Relaxed point defects in Ag2CdSiTeS3 (Cm)

Each is one defect in a periodic cell, named by the atoms that it adds and removes. Nearby atoms may have rearranged, and its site needn't be the most stable one. Unless it was free, the lattice is the bulk crystal's, which may come from another functional.

Nb in place of one Ag atom (Ag11Cd6NbS18Si6Te6, charge +4), loosely relaxed in r2SCAN:
48
Lattice="8.126 -3.9693 -5.8899 -8.3459 3.9693 -5.9562 8.236 7.9386 0.0332" pbc="T T T"
S 1.65 2.267 -10.476
S 6.056 6.15 -10.386
Si 1.67 4.12 -9.07
Si 5.97 7.826 -9.083
Cd 5.947 3.907 -9.031
Cd 1.884 -0.389 -8.933
S 4.214 7.877 -7.918
S 4.121 0.025 -7.774
S 8.19 3.902 -7.804
S -0.034 4.044 -7.834
Te -4.515 3.77 -7.508
Te 3.612 3.96 -7.512
Te -0.367 8.035 -7.454
Te 7.794 -0.014 -7.403
Te 11.8 3.964 -7.356
Te 7.839 8.033 -7.437
Ag -0.237 10.476 -6.092
Ag 8.138 5.673 -5.983
Nb 8.164 -2.227 -5.895
Ag 4.039 -1.66 -5.881
Ag 4.102 1.739 -5.883
Ag 12.362 1.668 -5.87
Ag -0.027 2.396 -5.894
Ag 8.282 2.355 -5.865
Ag -0.077 5.721 -5.904
Ag -4.268 6.006 -5.933
Ag 4.038 6.265 -5.909
Ag 4.067 9.351 -5.86
S 6.198 -2.279 -4.566
S 1.889 9.521 -4.551
S 10.241 1.77 -4.452
S -2.145 2.195 -4.466
S 6.131 2.346 -4.475
S -2.198 5.635 -4.462
S 1.986 1.801 -4.429
S 6.092 5.735 -4.426
S 1.942 6.131 -4.417
S 10.137 6.283 -4.442
Si 1.982 0.056 -3.223
Si -2.385 3.906 -3.245
Si 1.796 7.87 -3.166
Cd 6.086 0.236 -3.08
Cd 2.211 3.99 -3.08
Si 6.026 4.024 -3.126
Cd 10.242 4.032 -3.117
Cd 5.869 7.913 -3.137
S 0.161 0.228 -1.881
S 4.37 3.886 -1.778

Nb in place of one Ag atom (Ag11Cd6NbS18Si6Te6, charge +2, atomic moments summing to 1.6 μB), loosely relaxed in r2SCAN:
48
Lattice="8.126 -3.9693 -5.8899 -8.3459 3.9693 -5.9562 8.236 7.9386 0.0332" pbc="T T T"
S 1.753 2.197 -10.39
S 6.033 6.189 -10.391
Si 1.693 4.031 -9.1
Si 5.915 7.858 -9.07
Cd 1.874 -0.157 -8.985
Cd 5.936 3.94 -9.046
S -0.025 3.997 -7.862
S 4.159 7.928 -7.893
S 4.133 0.013 -7.794
S 8.197 3.936 -7.831
Te -4.542 3.864 -7.53
Te 3.619 3.973 -7.504
Te -0.419 7.959 -7.477
Te 7.816 0.04 -7.426
Te 11.827 3.965 -7.381
Te 7.797 7.958 -7.428
Ag -0.056 10.326 -6
Nb 8.133 -2.207 -5.904
Ag 4.043 -1.654 -5.889
Ag 12.372 1.643 -5.882
Ag 4.098 1.726 -5.901
Ag -0.047 2.347 -5.92
Ag 8.257 2.393 -5.856
Ag 8.17 5.615 -5.918
Ag -0.059 5.657 -5.898
Ag -4.22 6.098 -5.922
Ag 4.091 6.295 -5.909
Ag 4.076 9.476 -5.876
S 6.139 -2.269 -4.51
S 10.234 1.725 -4.46
S 1.975 1.777 -4.462
S -2.149 2.205 -4.463
S 6.106 2.32 -4.472
S -2.168 5.639 -4.451
S 1.945 9.608 -4.488
S 6.09 5.722 -4.416
S 1.967 6.188 -4.45
S 10.159 6.26 -4.422
Si 1.913 0.056 -3.214
Si -2.313 3.913 -3.196
Si 1.814 7.906 -3.169
Cd 6.088 0.145 -3.129
Cd 2.07 3.996 -3.106
Si 5.983 4 -3.13
Cd 10.205 3.979 -3.11
Cd 5.951 7.923 -3.101
S 0.128 0.112 -1.889
S 4.285 3.907 -1.844

Nb in place of one Ag atom (Ag11Cd6NbS18Si6Te6), loosely relaxed in r2SCAN:
48
Lattice="8.126 -3.9693 -5.8899 -8.3459 3.9693 -5.9562 8.236 7.9386 0.0332" pbc="T T T"
S 2.013 2.359 -10.397
S 6.02 5.989 -10.276
Cd 1.859 -0.116 -9.155
Si 6.071 7.831 -9.197
Si 1.682 4.058 -9.013
Cd 5.889 3.887 -8.797
S -0.191 4.011 -8.034
S 4.271 8.155 -8.045
S 4.081 -0.063 -7.83
S 8.217 3.787 -7.71
Te -0.413 7.986 -7.488
Te 7.869 7.937 -7.449
Te 7.845 -0.256 -7.315
Te 3.538 3.943 -7.291
Te 11.794 4.178 -7.285
Te -5.211 4.156 -7.133
Ag 4.068 6.449 -6.104
Ag -0.113 10.334 -6.05
Nb 8.75 -2.573 -5.98
Ag 12.442 1.797 -5.976
Ag -0.068 2.445 -6.045
Ag 0.021 5.556 -5.994
Ag 8.161 5.602 -5.954
Ag 4 9.615 -5.985
Ag -3.778 6.418 -5.948
Ag 4.125 1.51 -5.775
Ag 8.33 2.097 -5.79
Ag 4.344 -1.359 -5.405
S 6.585 -2.668 -4.931
S -2.205 2.311 -4.568
S 1.887 1.718 -4.497
S 6.159 2.481 -4.511
S 6.063 5.88 -4.461
S 10.156 6.234 -4.455
S 1.892 9.514 -4.472
S 10.347 1.742 -4.379
S 2.019 6.167 -4.412
S -2.022 5.677 -4.335
Cd 5.628 0.015 -3.396
Si 1.679 0 -3.232
Si 6.022 4.134 -3.22
Cd 5.734 8.073 -3.187
Si -2.317 3.909 -3.149
Cd 1.996 3.927 -3.116
Cd 10.238 4.003 -3.102
Si 1.808 7.859 -3.097
S -0.146 0.1 -2.102
S 4.305 4.011 -1.932

Nb in place of one Ag atom (Ag11Cd6NbS18Si6Te6, charge -2, atomic moments summing to 1.6 μB), loosely relaxed in r2SCAN:
48
Lattice="8.126 -3.9693 -5.8899 -8.3459 3.9693 -5.9562 8.236 7.9386 0.0332" pbc="T T T"
S 1.693 2.57 -10.626
S -2.53 1.207 -10.083
S 5.849 5.833 -10.068
Cd 0.831 -0.229 -9.994
Si 1.677 4.138 -9.191
Cd 6.002 3.63 -8.83
Cd 1.982 8.098 -8.773
Si 5.834 7.493 -8.717
S 3.992 0.031 -8.229
S -0.104 4.098 -8.02
S 8.33 3.911 -7.766
Te -4.307 3.97 -7.737
Te 7.815 0.019 -7.455
Te 3.537 3.796 -7.48
S 4.145 7.756 -7.447
Te 11.902 4.225 -7.292
Te 7.902 7.734 -7.317
Te -0.428 8.121 -7.327
Ag 5.08 -1.168 -6.279
Ag -0.01 2.328 -6.194
Ag -0.659 10.605 -6.078
Ag 4.052 1.424 -5.993
Ag 0.144 5.661 -6.01
Ag 12.37 1.904 -5.897
Ag -4.239 6.016 -5.891
Ag 8.263 2.306 -5.783
Ag 4.079 9.849 -5.844
Ag 8.277 5.494 -5.691
Ag 4.134 5.903 -5.749
Nb 7.717 -2.195 -5.535
S -2.021 2.279 -4.557
S -2.052 5.668 -4.593
S 1.949 9.304 -4.591
S 1.998 1.68 -4.518
S 6.043 2.602 -4.515
S 10.26 2.004 -4.309
S 2.019 5.985 -4.313
S 10.261 6.217 -4.29
S 6.148 5.895 -4.239
Cd 6.206 0.018 -3.903
Si -2.28 3.988 -3.29
Si 1.917 0.029 -3.133
Si 1.938 7.797 -3.141
Cd 2.084 3.765 -3.019
Si 6.003 4.126 -3.04
Cd 6.067 8.147 -2.991
S 0.176 0.425 -1.89
S 4.307 4.001 -1.75

Nb in place of one Ag atom (Ag11Cd6NbS18Si6Te6, charge -1, atomic moments summing to 2.3 μB), loosely relaxed in r2SCAN:
48
Lattice="8.126 -3.9693 -5.8899 -8.3459 3.9693 -5.9562 8.236 7.9386 0.0332" pbc="T T T"
S 2.067 2.476 -10.332
S 5.971 5.91 -10.234
Cd 1.797 -0.079 -9.409
Si 6.073 7.781 -9.202
Si 1.7 4.138 -9.028
Cd 5.873 3.803 -8.775
S -0.173 4.06 -8.058
S 4.047 -0.04 -7.974
S 4.307 8.115 -8.001
S 8.237 3.842 -7.729
Te 7.924 7.901 -7.507
Te -0.444 8.02 -7.456
Te 7.724 -0.197 -7.256
Te 3.521 3.937 -7.261
Te 11.785 4.142 -7.253
Te -5.12 4.137 -7.207
Ag -0.027 2.427 -6.137
Ag 4.062 6.398 -6.068
Nb 8.814 -2.605 -5.996
Ag 0.092 5.584 -6.023
Ag 4.114 9.66 -6.013
Ag 12.399 1.773 -5.946
Ag 8.126 5.63 -5.908
Ag -3.839 6.465 -5.861
Ag 4.059 1.456 -5.801
Ag 8.303 2.168 -5.794
Ag -0.068 10.267 -5.824
Ag 4.319 -1.36 -5.579
S 6.551 -2.707 -4.836
S -2.125 2.295 -4.574
S 1.844 1.732 -4.469
S 6.127 2.562 -4.547
S 10.154 6.247 -4.459
S 1.993 9.406 -4.507
S -1.971 5.67 -4.385
S 6.029 5.922 -4.438
S 2.022 6.073 -4.356
S 10.322 1.869 -4.35
Cd 5.569 0.041 -3.557
Si 1.624 -0.001 -3.222
Si -2.297 3.918 -3.192
Si 6.014 4.162 -3.211
Si 1.835 7.809 -3.101
Cd 5.779 8.106 -3.136
Cd 1.945 3.872 -2.999
Cd 10.238 4.09 -3.044
S 8.079 7.885 -2.022
S 4.302 4.003 -1.907

Nb in place of one Ag atom (Ag11Cd6NbS18Si6Te6, charge +1, atomic moments summing to 2.3 μB), loosely relaxed in r2SCAN:
48
Lattice="8.126 -3.9693 -5.8899 -8.3459 3.9693 -5.9562 8.236 7.9386 0.0332" pbc="T T T"
S 6.023 6.238 -10.392
S 1.739 2.259 -10.34
Si 5.92 7.938 -9.088
Cd 1.871 -0.052 -9.009
Si 1.702 4.029 -9.044
Cd 5.946 3.993 -9.04
S 4.162 7.98 -7.899
S 4.136 -0.015 -7.803
S 8.2 3.913 -7.814
S -0.018 4.023 -7.802
Te -4.63 3.936 -7.498
Te 3.657 3.989 -7.464
Te -0.429 7.936 -7.491
Te 7.819 -0.019 -7.418
Te 11.842 3.978 -7.397
Te 7.794 7.927 -7.419
Nb 8.247 -2.368 -6.007
Ag -0.056 10.302 -6.015
Ag 4.186 -1.672 -5.871
Ag 4.106 1.698 -5.917
Ag 12.343 1.655 -5.859
Ag -0.03 2.313 -5.93
Ag 8.203 5.592 -5.896
Ag -0.056 5.669 -5.855
Ag -4.245 6.199 -5.869
Ag 4.064 6.324 -5.933
Ag 4.065 9.529 -5.884
Ag 8.222 2.329 -5.839
S 6.229 -2.205 -4.461
S 1.983 1.758 -4.471
S -2.153 2.238 -4.491
S 6.076 5.668 -4.462
S 10.231 6.239 -4.477
S 1.931 9.643 -4.466
S 10.222 1.733 -4.418
S 6.089 2.254 -4.423
S -2.178 5.669 -4.435
S 1.976 6.208 -4.436
Si 1.863 0.017 -3.244
Si -2.292 3.929 -3.187
Si 1.81 7.927 -3.159
Cd 5.906 7.914 -3.2
Cd 6.067 0.055 -3.064
Cd 2.027 3.983 -3.102
Si 5.968 3.975 -3.142
Cd 10.207 3.998 -3.12
S 8.269 7.899 -2.026
S 4.268 3.934 -1.856

Nb in place of one Ag atom (Ag11Cd6NbS18Si6Te6, charge +3, atomic moments summing to 0.8 μB), loosely relaxed in r2SCAN:
48
Lattice="8.126 -3.9693 -5.8899 -8.3459 3.9693 -5.9562 8.236 7.9386 0.0332" pbc="T T T"
S 1.671 2.241 -10.423
S 6.065 6.168 -10.373
Si 1.665 4.083 -9.092
Si 5.948 7.849 -9.072
Cd 5.936 3.914 -9.029
Cd 1.876 -0.328 -8.937
S 4.19 7.908 -7.903
S 4.122 0.031 -7.782
S 8.19 3.895 -7.813
S -0.035 4.032 -7.838
Te -4.535 3.801 -7.515
Te 3.599 3.961 -7.519
Te -0.376 8.029 -7.467
Te 7.842 -0.037 -7.45
Te 11.803 3.97 -7.366
Te 7.815 7.996 -7.423
Ag -0.198 10.475 -6.1
Ag 8.148 5.638 -5.958
Nb 8.153 -2.22 -5.914
Ag 4.067 -1.653 -5.88
Ag 12.391 1.66 -5.869
Ag 4.113 1.755 -5.887
Ag 8.279 2.325 -5.877
Ag -0.03 2.383 -5.899
Ag -0.075 5.707 -5.893
Ag -4.281 6.023 -5.91
Ag 4.074 6.275 -5.906
Ag 4.062 9.38 -5.844
S 6.191 -2.275 -4.528
S 10.243 1.758 -4.457
S -2.148 2.208 -4.466
S 6.133 2.334 -4.465
S -2.196 5.633 -4.454
S 1.89 9.547 -4.527
S 1.992 1.793 -4.448
S 6.095 5.725 -4.418
S 1.96 6.152 -4.439
S 10.158 6.278 -4.443
Si 1.969 0.059 -3.229
Si -2.351 3.911 -3.209
Si 1.799 7.874 -3.169
Cd 6.086 0.2 -3.088
Cd 2.162 3.997 -3.093
Si 6.011 4.014 -3.116
Cd 10.237 4.015 -3.116
Cd 5.866 7.92 -3.144
S 0.131 0.225 -1.915
S 4.335 3.887 -1.798

Nb in place of one Ag atom (Ag11Cd6NbS18Si6Te6, charge -3, atomic moments summing to 0.9 μB), loosely relaxed in r2SCAN:
48
Lattice="8.126 -3.9693 -5.8899 -8.3459 3.9693 -5.9562 8.236 7.9386 0.0332" pbc="T T T"
S 2.05 2.588 -10.385
S 6.092 5.92 -10.2
Cd 1.492 -0.424 -10.044
Si 6.142 7.779 -9.123
Si 1.788 4.217 -9.022
Cd 6.113 3.799 -8.773
S 3.687 -0.078 -8.58
S -0.019 4.238 -7.972
S 4.417 7.956 -7.882
S 8.347 3.78 -7.552
Te 8.12 7.874 -7.584
Te 3.714 3.822 -7.358
Te -0.192 8.126 -7.273
Te 11.924 4.223 -7.168
Te -5.109 4.27 -7.247
Te 6.908 -0.296 -6.985
Ag 3.604 1.11 -6.323
Ag 0.029 2.403 -6.268
Ag 4.061 9.775 -6.144
Nb 8.841 -2.432 -6.024
Ag -0.166 10.587 -6.022
Ag 8.476 1.761 -5.95
Ag 12.544 1.802 -5.939
Ag 0.427 5.597 -5.876
Ag 8.121 5.701 -5.893
Ag -3.779 6.66 -5.724
Ag 3.876 5.661 -5.352
Ag 4.469 -1.334 -5.306
S 6.563 -2.659 -4.723
S -2.112 2.352 -4.739
S 2.08 8.86 -4.595
S 1.806 1.807 -4.471
S 6.461 2.776 -4.48
S -1.884 5.712 -4.45
S 10.149 6.248 -4.399
S 10.413 1.943 -4.341
S 6.138 6.004 -4.301
Cd 4.914 0.841 -3.797
S 1.907 5.619 -3.787
Si -2.475 3.955 -3.36
Si 1.637 0.068 -3.265
Cd 5.721 8.273 -3.208
Si 6.251 4.241 -3.032
Cd 10.419 4.128 -2.943
Si 1.948 7.593 -2.945
Cd 1.686 3.404 -2.238
S -0.167 0.25 -2.126
S 4.476 4.016 -1.88

Co in place of one Ag atom (Ag11Cd6CoS18Si6Te6, charge +2, atomic moments summing to 2 μB), relaxed in r2SCAN:
48
Lattice="8.126 -3.9693 -5.8899 -8.3459 3.9693 -5.9562 8.236 7.9386 0.0332" pbc="T T T"
S 1.681 2.203 -10.512
S 6.014 6.177 -10.399
Si 1.678 3.96 -9.179
Si 5.962 7.907 -9.154
Cd 1.882 -0.048 -9.085
Cd 5.975 3.95 -9.037
S -0.016 3.957 -7.886
S 4.216 7.968 -7.921
S 4.123 -0.024 -7.796
S 8.255 3.99 -7.819
Te -4.48 3.912 -7.512
Te 3.599 3.938 -7.534
Te -0.422 7.9 -7.484
Te 7.788 0.015 -7.376
Te 11.866 3.993 -7.36
Te 7.818 7.947 -7.449
Ag 4.05 6.293 -5.985
Ag -0.039 10.193 -5.984
Co 8.126 -2.121 -5.947
Ag 4.001 1.679 -5.917
Ag 12.31 1.653 -5.897
Ag -0.088 2.338 -5.929
Ag 8.172 2.389 -5.887
Ag -0.059 5.589 -5.921
Ag 8.113 5.627 -5.887
Ag -4.197 6.158 -5.893
Ag 4.082 9.506 -5.91
Ag 4.005 -1.631 -5.811
S 6.218 -2.276 -4.595
S 10.189 1.713 -4.475
S 6.045 2.298 -4.486
S 1.986 9.627 -4.483
S 1.936 1.778 -4.402
S -2.149 2.185 -4.42
S -2.144 5.638 -4.435
S 6.05 5.739 -4.384
S 1.979 6.194 -4.448
S 10.113 6.291 -4.338
Cd 6.108 0.028 -3.228
Si -2.282 3.914 -3.171
Si 1.865 7.927 -3.18
Si 1.874 0.083 -3.103
Cd 2.037 4.006 -3.069
Si 5.983 3.978 -3.149
Cd 10.237 3.964 -3.115
Cd 6.11 7.924 -2.978
S 4.292 3.914 -1.834
S 0.181 0.172 -1.7

Co in place of one Ag atom (Ag11Cd6CoS18Si6Te6, charge +4, atomic moments summing to 2 μB), relaxed in r2SCAN:
48
Lattice="8.126 -3.9693 -5.8899 -8.3459 3.9693 -5.9562 8.236 7.9386 0.0332" pbc="T T T"
S 1.706 2.198 -10.506
S 5.995 6.181 -10.381
Si 1.709 3.949 -9.183
Si 5.97 7.918 -9.155
Cd 1.896 -0.029 -9.092
Cd 5.997 3.938 -9.041
S -0.002 3.928 -7.879
S 4.223 7.984 -7.9
S 4.135 -0.041 -7.785
S 8.279 4.031 -7.804
Te -4.452 3.922 -7.495
Te 3.624 3.936 -7.505
Te -0.41 7.891 -7.458
Te 7.808 0.017 -7.37
Te 7.836 7.946 -7.415
Te 11.922 3.984 -7.344
Ag -0.104 5.544 -5.956
Ag 3.981 6.336 -6.005
Ag -0.067 10.205 -5.966
Co 8.138 -2.121 -5.934
Ag 3.97 1.637 -5.94
Ag 12.27 1.61 -5.891
Ag -0.127 2.385 -5.936
Ag 8.129 2.403 -5.912
Ag 8.088 5.588 -5.871
Ag -4.192 6.216 -5.947
Ag 4.04 9.488 -5.932
Ag 3.98 -1.597 -5.832
S 6.215 -2.279 -4.592
S 10.166 1.714 -4.465
S 6.033 2.293 -4.487
S 1.99 9.647 -4.47
S 1.931 1.766 -4.415
S -2.163 2.174 -4.42
S -2.157 5.635 -4.442
S 6.033 5.739 -4.377
S 1.961 6.207 -4.445
S 10.118 6.281 -4.327
Cd 6.12 0.02 -3.252
Si -2.254 3.907 -3.177
Si 6.003 3.972 -3.157
Si 1.885 7.943 -3.185
Si 1.882 0.079 -3.105
Cd 2.025 3.995 -3.096
Cd 10.24 3.96 -3.112
Cd 6.177 7.922 -2.989
S 4.287 3.937 -1.836
S 0.208 0.161 -1.683

Co in place of one Ag atom (Ag11Cd6CoS18Si6Te6, atomic moments summing to 1.9 μB), relaxed in r2SCAN:
48
Lattice="8.126 -3.9693 -5.8899 -8.3459 3.9693 -5.9562 8.236 7.9386 0.0332" pbc="T T T"
S 1.631 2.231 -10.562
S 6.009 6.211 -10.382
Si 1.663 3.932 -9.193
Cd 1.862 0.021 -9.15
Si 5.92 7.947 -9.124
Cd 5.973 3.967 -9.04
S -0.018 3.979 -7.884
S 4.183 7.951 -7.886
S 4.097 -0.014 -7.842
S 8.249 3.972 -7.822
Te 3.596 3.929 -7.554
Te -4.524 3.956 -7.493
Te -0.448 7.944 -7.486
Te 7.815 7.941 -7.467
Te 11.877 3.995 -7.391
Te 7.746 -0.072 -7.327
Ag 4.081 6.236 -5.963
Ag -0.027 10.257 -5.959
Co 8.045 -2.277 -5.924
Ag 4.04 1.676 -5.917
Ag 12.341 1.663 -5.89
Ag -0.057 2.312 -5.931
Ag 8.193 2.304 -5.912
Ag -0.024 5.633 -5.922
Ag 8.18 5.647 -5.882
Ag 4.114 9.568 -5.904
Ag 4.089 -1.637 -5.837
Ag -4.203 6.205 -5.825
S 6.206 -2.236 -4.522
S 10.199 1.712 -4.47
S 6.063 2.295 -4.475
S 1.981 9.623 -4.484
S 1.957 1.753 -4.416
S -2.138 2.214 -4.428
S -2.125 5.655 -4.444
S 6.071 5.734 -4.402
S 1.989 6.182 -4.431
S 10.173 6.255 -4.373
Cd 6.082 0.022 -3.184
Si -2.267 3.941 -3.152
Si 5.958 3.983 -3.151
Si 1.859 7.924 -3.176
Si 1.87 0.043 -3.123
Cd 10.227 3.952 -3.107
Cd 1.955 3.974 -3.029
Cd 6.133 7.937 -2.995
S 4.263 3.921 -1.863
S 0.188 0.159 -1.77

Co in place of one Ag atom (Ag11Cd6CoS18Si6Te6, charge -2, atomic moments summing to 1.9 μB), loosely relaxed in r2SCAN:
48
Lattice="8.126 -3.9693 -5.8899 -8.3459 3.9693 -5.9562 8.236 7.9386 0.0332" pbc="T T T"
S 1.795 2.39 -10.649
S 6.002 5.881 -10.241
Cd 1.876 -0.005 -9.52
Si 1.624 3.984 -9.172
Si 6.019 7.726 -9.151
Cd 5.9 3.743 -8.813
S -0.226 3.988 -8.157
S 4.003 0.021 -8.138
S 4.304 7.861 -7.847
S 8.263 3.919 -7.735
Te 8.009 7.901 -7.59
Te -0.429 7.924 -7.482
Te 3.478 3.771 -7.399
Te -4.523 3.975 -7.428
Te 7.663 -0.123 -7.262
Te 11.836 4.18 -7.275
Ag -0.056 2.384 -6.162
Ag 0.085 5.461 -6.081
Ag 4.107 6.125 -5.952
Ag 12.43 1.786 -5.949
Ag -3.983 6.292 -5.92
Ag 4.21 9.562 -5.93
Ag -0.071 10.162 -5.881
Ag 8.303 2.216 -5.797
Ag 8.115 5.729 -5.841
Co 8.182 -2.184 -5.725
Ag 3.993 -1.353 -5.721
Ag 3.964 1.407 -5.742
S 6.204 -2.667 -4.676
S 6.096 2.741 -4.647
S 2.02 9.459 -4.555
S -2.031 2.221 -4.492
S -1.982 5.657 -4.487
S 10.319 1.787 -4.385
S 1.995 6.104 -4.356
S 1.803 1.722 -4.296
S 6.061 6.076 -4.279
S 10.047 6.259 -4.196
Cd 5.511 0.046 -3.9
Si -2.29 3.94 -3.239
Si 6.015 4.22 -3.195
Si 1.849 7.868 -3.129
Cd 10.313 3.994 -2.977
Si 1.779 0.048 -2.945
Cd 1.891 3.915 -2.919
Cd 6.133 8.172 -2.784
S 4.298 4.026 -1.903
S 0.138 0.207 -1.544

Co in place of one Ag atom (Ag11Cd6CoS18Si6Te6, charge -3, atomic moments summing to 2.4 μB), loosely relaxed in r2SCAN:
48
Lattice="8.126 -3.9693 -5.8899 -8.3459 3.9693 -5.9562 8.236 7.9386 0.0332" pbc="T T T"
S 1.724 2.667 -10.665
S 5.932 6.027 -10.137
Cd 1.284 -0.051 -9.921
Si 1.648 4.149 -9.179
Si 5.95 7.837 -8.977
Cd 5.978 3.841 -8.79
S 3.897 -0.031 -8.189
S -0.166 4.079 -8.073
S 8.346 3.854 -7.733
S 4.223 7.96 -7.707
Te -4.608 3.976 -7.477
Te 3.523 3.798 -7.427
Te 7.926 7.911 -7.405
Te 11.977 4.035 -7.337
Te -0.434 8.131 -7.293
Te 7.639 -0.252 -7.176
Ag 0.086 2.445 -6.12
Ag 0.081 5.594 -6.038
Ag 4.179 -1.446 -5.888
Ag 4.197 1.356 -5.923
Ag 8.305 2.149 -5.851
Ag 4.038 6.083 -5.931
Ag 12.355 1.712 -5.842
Ag 8.208 5.61 -5.837
Ag 4.158 9.673 -5.771
Ag -0.173 10.547 -5.808
Co 8.238 -2.554 -5.75
Ag -4.103 6.138 -5.707
S 2.024 9.171 -4.557
S 6.273 -2.517 -4.525
S 2.024 1.73 -4.464
S -2.004 2.365 -4.545
S 6.155 2.472 -4.435
S -2.003 5.701 -4.4
S 6.07 5.797 -4.364
S 10.219 6.244 -4.369
S 10.273 2.03 -4.288
S 1.989 5.852 -4.277
Cd 5.596 -0.058 -3.703
Si 1.802 0.047 -3.159
Cd 6.027 8.089 -3.193
Si -2.324 3.971 -3.147
Si 6.005 4.075 -3.067
Si 1.948 7.674 -3.133
Cd 10.245 4.157 -2.853
Cd 1.894 3.737 -2.828
S 0.051 0.19 -2.007
S 4.297 3.903 -1.782

Co in place of one Ag atom (Ag11Cd6CoS18Si6Te6, charge -1, atomic moments summing to 1.4 μB), loosely relaxed in r2SCAN:
48
Lattice="8.126 -3.9693 -5.8899 -8.3459 3.9693 -5.9562 8.236 7.9386 0.0332" pbc="T T T"
S 1.703 2.247 -10.5
S 6.012 6.212 -10.377
Cd 1.825 -0.01 -9.189
Si 1.703 3.952 -9.137
Cd 5.957 3.974 -9.051
Si 5.93 7.965 -9.145
S -0.028 3.983 -7.891
S 4.174 7.987 -7.932
S 4.074 -0.014 -7.849
S 8.247 3.966 -7.834
Te -4.501 3.98 -7.499
Te 3.641 3.965 -7.477
Te -0.43 7.923 -7.487
Te 7.823 7.948 -7.466
Te 11.895 4.008 -7.384
Te 7.795 -0.114 -7.287
Ag 4.107 6.298 -5.969
Co 8.292 -2.27 -5.92
Ag 4.013 1.649 -5.899
Ag 12.337 1.658 -5.886
Ag -0.049 2.329 -5.933
Ag 8.19 2.309 -5.895
Ag -0.04 5.607 -5.913
Ag 8.2 5.628 -5.883
Ag -4.173 6.253 -5.851
Ag 4.135 9.572 -5.916
Ag -0.01 10.233 -5.944
Ag 4.058 -1.616 -5.803
S 6.271 -2.285 -4.613
S 6.055 2.26 -4.457
S 2.005 9.588 -4.49
S 10.205 1.715 -4.442
S 1.941 1.774 -4.382
S -2.126 2.235 -4.423
S -2.134 5.659 -4.418
S 6.084 5.689 -4.406
S 1.998 6.192 -4.437
S 10.159 6.313 -4.347
Cd 6.082 -0.066 -3.25
Cd 10.207 3.985 -3.169
Si 1.871 7.914 -3.162
Si 1.842 0.078 -3.069
Si -2.257 3.941 -3.115
Cd 1.93 4.003 -3.051
Si 5.964 3.955 -3.142
Cd 6.118 7.926 -3.048
S 4.243 3.939 -1.885
S 0.126 0.147 -1.761

Co in place of one Ag atom (Ag11Cd6CoS18Si6Te6, charge +1, atomic moments summing to 2.7 μB), loosely relaxed in r2SCAN:
48
Lattice="8.126 -3.9693 -5.8899 -8.3459 3.9693 -5.9562 8.236 7.9386 0.0332" pbc="T T T"
S 1.663 2.201 -10.52
S 6.021 6.177 -10.402
Si 1.649 3.959 -9.173
Cd 1.872 -0.057 -9.088
Si 5.949 7.893 -9.135
Cd 5.952 3.954 -9.033
S -0.046 3.979 -7.894
S 4.195 7.967 -7.931
S 4.105 -0.01 -7.806
S 8.223 3.962 -7.823
Te 3.586 3.936 -7.555
Te -4.481 3.902 -7.519
Te -0.425 7.906 -7.507
Te 7.824 7.958 -7.467
Te 7.788 0.026 -7.409
Te 11.852 3.998 -7.375
Co 8.118 -2.122 -5.953
Ag 4.084 6.278 -5.973
Ag -0.023 10.213 -5.987
Ag 4.027 1.696 -5.902
Ag 12.345 1.67 -5.903
Ag -0.056 2.332 -5.926
Ag 8.21 2.368 -5.877
Ag -0.036 5.621 -5.91
Ag 8.147 5.644 -5.886
Ag -4.195 6.123 -5.864
Ag 4.105 9.516 -5.892
Ag 4.04 -1.631 -5.801
S 6.224 -2.287 -4.583
S 10.208 1.709 -4.473
S 6.062 2.301 -4.481
S 1.98 9.611 -4.486
S 1.938 1.777 -4.397
S -2.135 2.187 -4.425
S -2.132 5.637 -4.424
S 6.061 5.741 -4.39
S 1.985 6.188 -4.438
S 10.121 6.293 -4.35
Cd 6.084 0.028 -3.219
Si -2.305 3.909 -3.167
Si 1.841 7.919 -3.166
Si 1.881 0.079 -3.098
Cd 2.027 4.004 -3.059
Si 5.964 3.984 -3.144
Cd 10.228 3.965 -3.119
Cd 6.075 7.926 -2.979
S 4.279 3.904 -1.841
S 0.167 0.186 -1.717

Co in place of one Ag atom (Ag11Cd6CoS18Si6Te6, charge -4), relaxed in r2SCAN:
48
Lattice="8.126 -3.9693 -5.8899 -8.3459 3.9693 -5.9562 8.236 7.9386 0.0332" pbc="T T T"
S 1.66 2.711 -10.977
S 5.966 5.942 -10.114
Cd 1.393 0.121 -9.976
Si 1.69 4.031 -9.265
Si 6.059 7.772 -8.976
Cd 6.062 3.684 -8.883
Cd 1.969 8.098 -8.808
S 3.764 0.183 -8.744
S -0.043 3.99 -8.068
S 8.368 3.763 -7.718
S 4.324 7.91 -7.704
Te 3.644 3.726 -7.49
Te -4.465 3.996 -7.545
Te 8.083 7.767 -7.448
Te 11.944 4.191 -7.301
Te -0.434 8.084 -7.31
Te 7.39 -0.209 -7.205
Ag 3.793 -1.036 -6.52
Ag 0.13 2.308 -6.182
Ag 0.356 5.576 -6.146
Ag 4.101 5.99 -5.957
Ag 4.157 9.722 -5.851
Ag 12.382 1.849 -5.817
Ag 8.139 5.502 -5.81
Ag -4.02 6.242 -5.776
Co 8.33 -2.497 -5.7
Ag 4.016 1.563 -5.682
Ag 8.207 2.077 -5.726
Ag -0.128 10.41 -5.692
S -1.967 2.207 -4.573
S -1.835 5.656 -4.618
S 2.005 9.259 -4.571
S 6.454 -2.643 -4.504
S 10.293 1.987 -4.288
S 6.108 2.488 -4.329
S 6.081 5.906 -4.288
Cd 5.051 -0.49 -4.185
S 1.838 1.813 -4.241
S 2.092 5.91 -4.237
S 10.045 6.283 -4.224
Si -2.358 3.967 -3.389
Si 6.001 4.123 -3.067
Si 1.953 7.747 -3.133
Si 1.752 0.073 -2.97
Cd 6.195 8.105 -2.926
Cd 1.771 3.846 -2.642
S 4.291 4.059 -1.764
S 0.115 0.256 -1.599
